Relaxed structures from a DFT study of N on O's site in amorphous InGaZnO4 (cooled at 3 K/ps)

They can include metastable forms and reference structures, such as a clean host or a free molecule. Learned potentials proposed many of the starting structures, and made any amorphous part.

A periodic cell (Ga24In24NO95Zn24, charge -1), relaxed in HSE06:
168
Lattice="12.8775 0 0 0 12.8775 0 0 0 12.8775" pbc="T T T"
O 5.41 1.477 0.436
O 5.327 4.425 0.392
O 10.698 10.767 0.498
O 10.031 1.154 0.648
O 11.117 7.214 0.648
O 8.407 8.94 0.608
O 1.252 10.147 0.732
Zn 11.782 0.61 0.897
Zn 9.182 12.221 0.936
In 3.319 4.786 1.014
O 5.905 8.533 1.094
Zn 10.303 8.923 1.135
In 3.436 11.171 1.094
O 9.733 4.496 1.233
Ga 7.63 7.293 1.219
O 0.659 1.349 1.433
In 2.206 8.235 1.449
Zn 12.43 10.762 1.365
O 5.555 11.594 1.462
O 3.558 6.691 1.744
Ga 6.069 0.48 1.809
In 8.839 2.536 1.761
In 7.04 10.195 1.814
O 1.475 4.261 1.851
Ga 10.492 6.016 1.887
O 7.825 0.679 2.211
Zn 6.097 4.682 2.203
O 9.201 7.264 2.502
O 8.742 11.087 2.524
O 6.657 6.469 2.569
O 0.72 7.519 2.612
O 3.57 9.386 2.624
O 11.879 12.328 2.632
Ga 0.962 2.711 2.651
O 2.592 11.991 2.741
O 7.193 3.311 2.797
O 11.588 9.478 2.774
In 4.996 7.763 2.889
Zn 0.901 12.779 2.946
Zn 0.616 5.625 2.952
O 4.254 4.229 3.069
O 11.57 5.433 3.228
O 5.205 1.045 3.334
Ga 4.194 2.494 3.595
O 2.396 2.076 3.704
O 9.851 2.602 3.712
In 10.486 10.96 3.683
Ga 12.85 8.638 3.804
O 6.711 9.041 3.773
O 12.481 2.721 3.894
Zn 8.103 12.691 3.901
Zn 11.186 1.143 4.116
Ga 10.895 4.103 4.32
In 8.49 7.906 4.29
In 2.958 10.719 4.281
Zn 3.491 5.334 4.583
O 1.618 5.591 4.618
O 1.123 9.85 4.63
O 6.54 11.748 4.593
In 7.891 3.278 4.687
O 9.857 12.628 4.723
O 4.691 6.935 4.814
O 0.847 0.105 4.878
O 9.229 4.832 4.949
O 9.512 9.582 4.987
Ga 6.191 10.103 5.234
Ga 2.337 1.137 5.356
In 5.619 0.49 5.461
O 7.626 1.387 5.53
O 4.365 2.229 5.488
O 12.496 7.881 5.463
O 3.508 12.541 5.537
O 4.368 9.904 5.604
O 6.31 4.48 5.665
Ga 0.973 6.683 5.87
Zn 12.835 2.692 5.975
O 11.779 4.276 5.97
Ga 6.029 6.285 5.975
O 7.747 7.064 6.002
O 11.435 1.248 6.201
O 11.865 10.655 6.269
Zn 3.917 8.163 6.43
O 3.728 4.885 6.55
Ga 0.548 9.421 6.451
Ga 4.961 3.566 6.593
Ga 10.081 10.244 6.619
In 12.731 12.561 6.629
In 9.403 0.851 6.671
Zn 8.82 5.341 6.697
O 2.026 8.039 6.655
O 1.529 1.98 6.783
O 6.925 9.87 6.911
O 1.493 11.011 7.229
O 5.401 7.304 7.395
O 0.644 5.824 7.485
In 3.476 11.744 7.488
O 9.489 11.792 7.489
O 5.617 12.625 7.479
Ga 11.812 5.085 7.606
Zn 7.797 8.284 7.671
O 9.651 8.982 7.846
O 9.224 2.45 7.941
O 10.236 5.98 7.908
Zn 2.511 5.059 8.004
O 5.603 2.774 8.068
O 7.659 5.026 8.225
Ga 6.238 10.991 8.201
O 0.057 8.874 8.332
O 0.165 0.175 8.706
Zn 1.254 7.387 8.745
O 4.532 10.427 8.741
O 3.241 0.441 8.8
Zn 1.747 1.668 8.831
O 11.917 3.801 8.924
In 0.548 10.936 9.111
In 5.243 1.045 9.243
Ga 10.16 3.226 9.242
Ga 6.797 3.71 9.213
O 3.077 6.635 9.167
O 2.32 3.663 9.325
In 5.258 6.69 9.339
Ga 9.317 11.387 9.335
Ga 8.986 6.091 9.358
O 7.58 7.406 9.446
In 11.03 8.807 9.4
O 7.451 11.537 9.405
O 11.442 10.925 9.53
O 6.988 2.099 10.248
N 5.479 4.745 10.203
O 9.173 4.495 10.257
O 0.588 6.259 10.29
O 9.888 12.848 10.282
In 11.849 0.762 10.376
Ga 3.774 3.895 10.533
O 10.16 7.206 10.495
O 1.902 10.432 10.507
In 0.498 4.104 10.594
O 9.446 9.934 10.579
Zn 3.825 10.878 10.554
O 0.723 1.991 10.812
O 4.277 2.177 10.931
O 10.502 2.362 10.869
O 5.1 12.409 10.854
Zn 2.615 6.591 11.116
In 8.257 8.387 11.297
O 12.297 9.008 11.334
O 6.48 9.518 11.293
Zn 6.814 11.408 11.275
In 8.652 1.208 11.419
O 4.709 7.205 11.393
Zn 11.088 10.828 11.525
In 12.043 6.861 11.717
O 2.698 4.705 11.853
Zn 5.992 5.686 11.919
Ga 1.162 9.45 11.86
O 11.936 4.763 11.982
Ga 4.338 0.726 12.055
In 9.979 4.072 12.128
O 12.462 12.584 12.089
Zn 6.234 2.908 12.234
Ga 5.171 8.739 12.275
O 3.797 9.93 12.343
Zn 1.234 0.84 12.364
O 7.633 6.586 12.399
O 1.7 7.752 12.365
O 7.856 12.454 12.424
O 8.155 2.907 12.607
O 2.872 12.801 12.697
